Relaxed structures: amorphous As5Se50Te45

A learned potential made each cell by melting and quenching, and DFT then relaxed it at 0 K.

A cell of the glass, with its volume free (As4Se49Te44), relaxed in r2SCAN+rVV10:
97
Lattice="14.6906 0 0 0 14.6906 0 0 0 14.6906" pbc="T T T"
Se 2.321 4.852 0.122
Te 5.035 13.041 0.34
Se 9.178 10.005 0.438
Se 10.205 0.488 0.633
Te 2.942 2.035 0.61
Te 1.073 10.436 0.588
Se 8.124 3.706 0.671
Se 12.418 11.64 0.745
Te 11.358 8.728 0.91
Te 4.735 5.973 1.208
Se 3.065 14.117 1.496
Se 14.23 14.671 1.457
Se 13.439 6.248 1.803
Te 12.289 4.076 2.125
Te 4.423 9.825 2.14
Te 2.719 7.635 2.436
Se 6.633 12.753 2.507
Se 7.632 8.79 2.819
Se 10.524 0.881 2.903
Se 6.775 6.601 2.916
Te 4.724 3.257 3.107
Te 12.47 11.759 3.313
Te 7.126 0.353 3.536
Te 13.121 0.358 3.545
Se 10.225 5.123 3.569
Te 1.978 3.497 3.666
Te 9.934 8.394 4.049
Te 1.104 9.846 4.047
Se 13.474 3.119 4.171
Te 9.977 11.177 4.323
Se 4.867 1.014 4.568
Te 13.273 7.872 4.669
Te 1.412 13.691 5.176
Te 4.602 8.507 5.359
Se 1.627 5.215 5.577
Te 11.569 5.634 5.623
Te 7.887 2.432 6.15
As 10.504 2.496 6.128
Te 7.709 5.255 6.089
Te 5.052 12.252 6.103
Se 2.268 9.067 6.235
Se 14.476 11.893 6.282
Te 4.84 5.091 6.473
Te 8.009 13.67 6.498
Te 10.678 14.588 6.481
Se 6.046 10.02 6.889
Te 12.989 9.083 7.209
Se 14.541 2.033 7.309
Te 1.909 0.279 7.532
Se 4.689 2.784 7.451
Te 1.139 4.103 7.892
Se 14.198 6.837 7.883
Se 13.354 13.235 7.863
Se 9.766 7.886 8.251
Se 3.802 12.73 8.252
Se 10.858 3.431 8.372
Te 7.373 7.038 8.565
Se 7.99 12.384 8.863
Te 10.215 11.287 9.221
Se 2.486 8.541 9.561
Se 4.004 6.764 9.72
Se 9.918 1.812 9.78
Se 7.698 2.566 9.916
Se 4.527 3.203 9.86
Te 0.215 13.346 9.898
Se 5.39 13.938 9.957
As 0.394 7.35 10.075
Se 10.565 7.179 10.332
Se 14.02 9.468 10.4
Se 7.153 8.826 10.649
Se 11.073 13.308 10.619
Te 3.676 0.979 10.72
Se 13.501 1.794 10.714
Te 12.769 4.232 10.868
Te 8.051 4.62 11.483
Se 13.009 12.335 11.502
As 9.231 8.697 11.753
Te 7.424 14.52 12.121
Te 4.643 6.663 12.243
Se 2.386 5.357 12.514
Te 3.744 9.705 12.459
Te 3.058 12.475 12.47
Te 12.91 8.7 12.654
Te 7.453 11.854 12.72
Se 12.662 1.171 12.849
Se 14.042 4.66 13.06
Se 1.452 1.558 13.193
Te 6.394 3.667 13.473
Se 8.435 7.061 13.455
Se 0.737 12.291 13.622
Te 10.17 12.072 13.93
Se 5.888 0.672 14.032
Te 10.109 2.719 14.012
Se 0.283 8.284 14.013
As 14.181 2.494 14.205
Se 5.377 9.497 14.486
Se 10.391 6.464 14.616

A cell of the glass, with its volume free (As6Se50Te45), relaxed in r2SCAN+rVV10:
101
Lattice="14.9083 0 0 0 14.9083 0 0 0 14.9083" pbc="T T T"
Se 1.627 12.998 0.018
Te 8.082 11.507 0.066
Se 3.934 2.934 0.375
Te 4.476 10.014 0.417
Se 11.951 5.347 0.462
Se 3.438 14.415 0.484
Te 14.872 1.619 0.871
Se 14.227 5.123 0.882
Te 11.17 8.931 1.448
As 12.442 13.617 1.537
Se 8.394 13.735 1.55
Te 12.436 1.252 2.105
Te 8.117 2.595 2.051
Se 14.418 7.029 2.443
Te 4.981 11.747 2.549
Te 1.845 7.998 2.654
Te 8.485 5.295 2.808
Te 8.139 8.914 3.031
Se 14.286 10.818 3.136
Te 10.33 13.153 3.057
Se 4.901 5.489 3.183
Se 13.853 13.135 3.433
Se 2.647 5.625 3.53
Se 2.578 11.578 3.463
Te 2.76 2.084 3.706
Te 6.182 1.986 3.945
Se 12.396 4.717 3.927
Te 12.08 9.716 3.917
Se 0.328 3.003 3.988
Se 5.68 9.078 4.013
Te 7.873 0.079 5.183
Te 2.788 9.656 5.199
Te 10.906 3.33 5.274
Se 9.272 8.476 5.311
Te 2.592 14.763 5.29
Se 8.754 4.748 5.354
Te 5.84 6.787 5.367
Se 6.191 13.299 5.888
Te 14.199 6.19 6.021
Se 14.808 2.761 6.323
Se 14.45 0.4 6.425
Se 3.684 7.028 6.58
Te 8.564 10.603 6.604
Se 4.531 10.819 6.79
Te 10.792 12.175 6.831
Se 12.137 0.451 6.942
Se 11.97 6.605 7.085
Te 4.394 0.365 7.339
Se 8.236 1.555 7.293
Te 3.247 4.064 7.292
Se 1.446 12.393 7.672
Se 0.804 7.263 7.928
Te 6.061 4.288 8.135
Te 11.364 4.362 8.268
Se 9.043 5.222 8.541
Se 2.726 1.919 8.686
As 3.565 11.898 8.707
Se 13.416 9.636 8.787
Te 6.951 8.232 9.039
As 9.021 0.117 9.094
Se 14.035 2.985 9.284
Te 1.635 5.292 9.264
Te 12.012 11.72 9.282
Se 7.331 13.355 9.332
Te 12.252 1.195 9.476
Te 0.685 13.988 9.586
Te 9.925 8.043 9.849
Se 2.917 10.041 10.081
Te 5.684 6.047 10.197
Se 12.594 8.119 10.413
Te 5.768 1.836 10.52
Se 8.303 1.867 10.669
Se 2.63 13.849 11.133
Te 5.809 9.803 11.181
Se 9.581 10.172 11.254
Se 3.425 4.122 11.833
Te 0.307 8.384 11.824
Se 10.154 4.564 11.93
Se 14.834 5.746 11.873
Se 14.41 11.577 11.935
Te 7.817 13.11 11.907
Se 10.309 13.572 12.081
Te 3.199 7.94 12.542
Te 12.412 2.223 12.686
Se 7.935 9.239 12.682
Te 2.252 11.629 12.653
Se 5.367 0.467 12.77
Te 11.292 6.518 13.109
As 1.515 4.57 13.303
Se 14.355 0.693 13.442
Se 4.892 11.64 13.408
As 5.205 3.896 13.475
As 3.221 1.204 13.7
Te 10.456 0.629 13.811
Te 8.671 3.621 13.942
Se 14.302 8.456 14.229
Te 13.902 11.032 14.347
Te 5.449 6.351 14.431
Se 2.353 6.49 14.494
Se 8.062 5.996 14.728
Se 10.583 10.972 14.872

A cell of the glass, with its volume free (As4Se50Te45), relaxed in r2SCAN+rVV10:
99
Lattice="14.7092 0 0 0 14.7092 0 0 0 14.7092" pbc="T T T"
Te 11.116 5.174 0.121
Se 13.867 1.405 0.518
Te 6.467 0.884 0.618
Se 1.684 7.503 0.69
Se 3.796 12.242 1.115
Te 1.01 12.773 1.193
Te 6.095 10.599 1.331
Te 10.551 2.225 1.366
Se 13.252 5.704 1.464
Te 12.981 13.71 1.485
Se 0.308 10.372 1.568
Te 8.75 9.208 1.889
Te 7.903 3.65 2.037
Te 2.53 5.55 2.107
Te 12.367 10.772 2.298
Se 10.084 14.604 2.626
Te 3.667 1.212 2.739
Te 4.639 7.279 2.733
Se 9.783 11.13 3.226
Te 7.625 14.043 3.166
Se 5.716 4.552 3.332
Te 9.588 5.529 3.425
Te 2.942 9.481 3.523
Se 11.345 3.393 3.569
Te 4.361 13.117 3.642
Se 7.847 7.75 3.773
Te 14.404 7.597 4.166
Te 13.403 0.57 4.53
Se 2.225 2.323 4.468
Se 5.027 10.501 4.512
Se 1.85 12.504 4.511
Se 11.979 7.563 4.907
Te 13.749 11.108 4.995
Te 7.011 1.331 5.083
Te 6.865 5.201 5.528
Te 12.075 13.201 5.733
Te 9.613 1.915 5.877
Te 12.177 5.068 6.12
Se 4.594 6.288 6.118
Se 3.794 2.958 6.178
Te 10.168 9.962 6.322
Se 4.761 13.758 6.327
Te 1.04 6.76 6.477
Se 13.976 1.903 6.655
Se 8.793 12.139 6.738
As 2.768 12.581 6.862
Te 1.888 9.345 7.071
Se 10.027 5.893 7.236
Te 5.642 8.427 7.256
Se 12.005 2.718 7.617
Se 14.427 10.452 7.677
Se 1.791 14.604 7.683
Se 2.186 3.554 7.779
Te 6.855 11.494 8.283
Se 9.251 1.315 8.454
Te 6.853 0.601 8.703
Se 3.118 5.601 8.714
Se 11.15 9.538 8.663
Se 5.638 2.978 9.001
As 12.94 6.578 9.042
Se 7.396 4.474 9.091
Te 14.624 13.569 9.111
Se 10.753 5.58 9.493
Te 3.899 8.453 9.496
Se 14.153 4.525 9.562
As 9.042 8.831 9.618
Se 4.063 12.249 10.115
Se 8.187 10.962 10.391
Se 0.181 9.009 10.556
Se 11.639 12.397 10.625
Te 14.107 0.974 10.843
Se 6.031 7.736 10.931
Te 1.491 5.104 11.037
Se 12.947 7.82 11.14
Se 7.121 14.413 11.245
Te 10.388 14.621 11.235
Te 1.822 11.928 11.331
Te 4.556 14.486 11.413
Te 7.62 5.095 11.616
Se 1.518 1.662 12.023
Se 1.917 8.203 12.016
Te 9.634 8.048 12.089
Te 11.96 4.006 12.405
Te 9.332 3.052 12.465
Te 13.295 12.457 12.549
Se 4.09 5.412 12.766
Se 5.722 2.185 13.074
Se 2.448 10.239 13.211
Se 10.129 10.214 13.343
Se 0.228 4.67 13.406
Te 5.469 7.926 13.5
Se 6.537 10.483 13.537
Se 12.476 10.232 13.642
Se 10.116 14.129 13.731
Te 7.669 13.379 14.018
Se 4.38 3.77 14.333
As 14.348 6.802 14.291
Te 1.56 1.029 14.557
Se 7.244 6.644 14.608

A cell of the glass, with its volume free (As6Se50Te45), relaxed in r2SCAN+rVV10:
101
Lattice="14.9166 0 0 0 14.9166 0 0 0 14.9166" pbc="T T T"
Te 1.887 9.974 0.225
Te 11.585 11.773 0.291
As 14.795 1.54 0.421
Se 13.001 8.961 0.754
Te 8.97 4.728 1.065
Se 11.466 2.099 1.232
Se 9.717 8.631 1.234
Se 1.871 0.407 1.299
Se 6.971 6.33 1.688
Te 9.686 0.28 1.912
Te 3.01 3.869 1.894
Se 2.62 6.376 1.88
Te 5.584 9.064 1.867
Te 0.477 11.767 1.856
Se 7.282 13.143 1.967
Te 13.85 5.776 3.053
As 8.644 7.298 3.108
Se 7.078 3.049 3.19
Se 13.521 13.972 3.225
Te 11.158 3.576 3.273
Te 13.788 9.817 3.263
Te 5.637 14.466 3.546
Se 7.439 9.39 3.613
Te 0.039 2.983 3.687
Te 0.922 0.124 3.78
Se 1.273 6.728 3.815
Te 4.775 3.846 4.255
Se 12.257 7.561 4.331
Se 11.052 11.842 4.267
Se 7.255 1.208 4.624
Se 4.939 6.263 4.747
Se 12.78 2.343 4.931
Se 2.761 12.012 5.005
Te 5.276 11.695 5.115
As 12.963 12.948 5.397
Se 9.528 13.214 5.436
Se 3.647 0.885 5.556
Se 14.514 11.149 5.556
Se 10.428 9.196 5.719
Te 1.559 4.551 6.121
Te 11.724 5.475 6.128
Te 7.465 6.463 6.149
Te 5.132 9.124 6.296
Se 10.478 1.533 6.726
Se 7.851 4.019 6.724
Se 0.229 14.611 6.821
Te 2.629 13.945 6.884
Te 1.418 8.469 7.311
Te 10.018 7.343 7.408
Se 2.841 6.319 7.554
As 9.529 12.621 7.826
Te 5.507 3.856 8.09
Se 3.487 9.698 8.146
Se 7.779 10.975 8.061
Se 11.371 11.104 8.117
Se 1.402 2.787 8.169
Te 10.682 3.628 8.211
Se 5.805 1.357 8.366
Te 5.933 12.711 8.359
Te 11.843 0.017 8.478
Se 13.218 3.208 8.778
Te 13.645 5.767 8.885
Te 0.187 11.504 9.145
Se 3.062 3.531 9.603
Te 9.525 0.477 10.027
Te 14.853 8.904 10.306
Te 12.134 12.295 10.36
Te 2.866 6.26 10.59
Se 6.563 1.199 10.67
Se 8.063 4.11 10.668
Te 6.654 7.962 10.69
Te 2.213 14.817 10.691
Se 9.129 8.471 10.821
Te 5.662 13.685 10.983
Se 14.809 1.056 11.053
Te 9.531 12.498 11.437
Te 14.729 5.709 11.453
Te 1.574 12.291 11.464
Se 10.831 1.768 11.837
Te 6.38 5.685 12.317
Se 12.447 4.65 12.448
Se 13.591 9.527 12.502
Se 9.655 10.047 12.533
Te 2.132 3.509 12.584
As 9.28 3.454 12.569
Se 2.894 7.69 12.794
Se 5.188 10.64 13.125
Se 14.206 0.388 13.207
Te 3.9 1.56 13.443
Se 7.882 1.724 13.603
Se 4.558 6.816 14.152
As 14.816 8.406 14.251
Te 10.089 6.83 14.386
Te 7.18 9.773 14.512
Te 4.28 12.596 14.526
Te 5.94 3.042 14.616
Se 12.437 5.578 14.565
Se 10.266 13.94 14.701
Se 0.691 3.749 14.762
Se 13.954 12.598 14.761
Se 6.456 13.888 14.789

A cell of the glass, with its volume free (As4Se50Te45), relaxed in r2SCAN+rVV10:
99
Lattice="14.884 0 0 0 14.884 0 0 0 14.884" pbc="T T T"
Se 14.653 7.653 0.024
Se 0.356 2.058 0.118
Se 11.511 2.453 0.139
Te 12.525 13.813 0.361
Te 8.225 5.422 0.538
Te 4.043 1.417 0.736
As 0.983 5.738 0.914
Se 10.852 10.196 0.98
Te 13.983 4.001 1.341
Se 2.517 10.373 1.414
Te 7.931 2.426 1.537
Se 11.85 6.294 1.565
Te 14.617 12.566 1.589
Se 4.697 5.193 1.717
Se 4.571 13.3 1.739
Se 12.226 0.987 1.906
Se 4.747 10.868 1.909
Te 10.341 12.362 2.193
Se 7.878 14.677 2.278
Te 2.99 3.277 2.599
Se 1.507 0.8 2.691
Te 9.983 5.645 3.144
Se 6.307 5.754 3.284
Te 1.199 6.913 3.322
Te 11.937 9.098 3.547
Se 5.952 14.085 3.482
Te 9.931 2.918 3.716
Te 8.199 11.323 3.814
Te 5.496 8.029 4.285
Te 12.501 11.681 4.33
Te 9.275 8.83 4.415
Te 14.164 5.682 4.817
Te 1.582 12.252 4.753
Se 1.998 14.784 4.809
Te 6.475 3.002 4.911
Se 3.94 3.225 5.03
Se 0.345 3.374 5.107
Te 4.12 11.171 5.106
Te 12.946 0.15 5.23
Te 10.342 14.452 5.868
Se 0.874 9.233 5.992
Se 6.873 0.724 6.07
Se 9.052 5.921 6.416
Se 5.328 7.187 6.637
Se 11.466 3.15 7.136
As 13.885 10.153 7.118
Se 14.481 14.191 7.238
Se 12.636 8.041 7.272
As 7.626 7.59 7.472
Te 0.83 3.172 7.649
Se 3.888 11.284 7.635
Te 10.705 11.371 7.642
Se 3.939 0.161 8.118
Se 7.664 1.646 8.173
Se 6.887 11.475 8.211
Se 1.634 5.505 8.33
Te 2.527 9.19 8.283
Te 10.263 0.955 8.366
As 9.08 4.664 8.543
Se 4.656 2.337 8.618
Te 12.86 4.482 8.725
Te 10.748 8.707 8.872
Se 3.889 5.561 9.117
Se 8.89 12.375 9.149
Se 7.265 6.088 9.36
Te 13.208 14.645 9.419
Te 1.801 14.724 9.439
Te 0.091 10.515 9.519
Te 6.448 9.447 9.804
Se 10.854 5.808 9.878
Te 12.367 11.944 10.259
Se 4.044 9.594 10.575
Se 4.914 12.657 10.668
Te 8.251 2.821 11.046
Te 6.695 14.528 10.999
Se 10.911 2.376 11.054
Te 5.023 2.423 11.224
Se 3.941 4.914 11.335
Se 0.123 5.971 11.453
Se 2.895 13.379 11.482
Se 14.881 3.639 11.674
Se 10.771 9.79 11.787
Se 10.844 0.182 11.914
Te 7.874 5.596 12.497
Se 14.795 13.952 12.619
Se 13.605 11.89 12.675
Se 13.488 6.898 13.009
Se 7.27 8.154 13.05
Se 1.629 3.037 13.294
Te 9.97 11.486 13.484
Te 2.67 10.306 13.718
Te 7.18 11.348 13.684
Te 6.682 14.066 13.746
Te 3.371 7.619 13.798
Te 10.56 5.734 14.019
Te 9.529 1.052 14.19
Se 5.896 2.546 14.307
Te 1.585 13.47 14.481
Se 5.705 7.854 14.767

A cell of the glass, with its volume free (As6Se50Te45), relaxed in r2SCAN+rVV10:
101
Lattice="14.8642 0 0 0 14.8642 0 0 0 14.8642" pbc="T T T"
Te 3.324 12.98 0.311
Te 6.941 7.87 0.603
Se 10.641 6.188 0.66
Se 6.927 14.406 0.663
Te 2.692 0.759 0.899
Te 12.621 4.634 1.062
Se 9.466 2.458 1.217
Te 8.39 4.823 1.242
Se 1.193 6.448 1.197
Te 14.698 11.98 1.165
Te 3.241 4.57 1.362
Se 5.88 3.313 1.606
Te 10.6 14.169 2.073
Se 4.297 12.199 2.646
Se 11.318 8.791 2.705
Te 3.291 9.885 2.887
Se 0.695 10.278 2.948
Te 11.25 2.851 3.079
Te 14.534 6.317 3.224
Te 6.547 8.756 3.239
Se 9.133 12.42 3.239
Te 0.693 1.811 3.47
Se 6.416 0.181 3.628
Te 14.045 14.307 3.704
Te 3.846 0.581 3.929
Se 2.572 4.299 4.072
Se 5.528 6.559 4.07
Se 10.213 6.59 4.117
Te 12.432 10.497 4.056
Te 8.76 4.377 4.708
As 4.454 3.087 4.821
Se 1.556 7.166 4.985
Se 10.499 11.88 5.074
Te 13.902 3.412 5.186
Se 9.447 0.373 5.348
Te 0.917 12.74 5.263
As 7.291 1.397 5.522
Se 6.429 11.46 5.61
Se 6.844 5.741 5.842
Se 0.828 9.01 6.181
Se 7.591 9.592 6.448
Te 4.085 10.972 6.52
Te 10.632 7.05 6.608
Se 13.045 6.254 6.652
Te 1.869 14.769 6.859
Se 10.125 1.906 7.098
Se 3.84 2.768 7.143
Se 6.072 14.856 7.098
Se 13.849 2.426 7.523
Se 3.627 6.468 7.483
Te 2.031 4.543 7.73
Te 12.147 0.513 7.791
Te 11.415 9.802 7.788
Te 14.273 8.11 8.306
Te 9.259 12.755 8.355
Te 3.829 12.801 8.547
Te 7.972 10.357 8.889
Se 0.32 14.734 9.016
Te 8.476 4.861 9.199
Te 7.431 14.615 9.251
Te 12.701 11.908 9.451
Te 0.44 10.835 9.6
Se 10.557 3.473 9.693
Te 4.994 6.208 9.685
Se 0.528 6.431 9.73
Se 11.425 8.149 9.784
Se 5.17 8.72 9.875
As 12.621 4.83 10.078
Se 2.98 2.585 10.342
Se 2.875 9.292 10.48
Se 1.214 13.288 10.586
Te 6.674 2.941 10.701
Se 5.231 11.957 10.669
Se 13.59 2.786 11.03
Te 8.862 7.652 11.127
Se 11.176 0.441 11.727
Se 4.516 1.385 11.673
Se 11.824 11.457 11.822
As 3.401 11.08 12.004
Se 8.378 13.416 11.993
Te 1.514 3.859 12.07
Se 11.855 5.925 12.116
Se 8.49 9.863 12.428
Se 6.743 6.567 12.502
As 11.944 2.45 12.811
Te 7.865 4.315 12.883
Se 2.683 7.089 12.888
Te 13.118 9.49 12.889
Te 1.811 0.048 13.092
Te 3.865 4.826 13.308
Te 6.069 13.445 13.338
As 9.615 14.788 13.49
Te 13.962 6.171 13.627
Se 4.916 9.958 13.57
Se 0.294 10.746 13.745
Te 14.049 14.123 13.695
Se 13.298 1.516 14.629
Se 3.3 8.558 14.596
Se 10.896 13.057 14.669
Se 6.119 1.743 14.788
Te 9.231 9.336 14.791
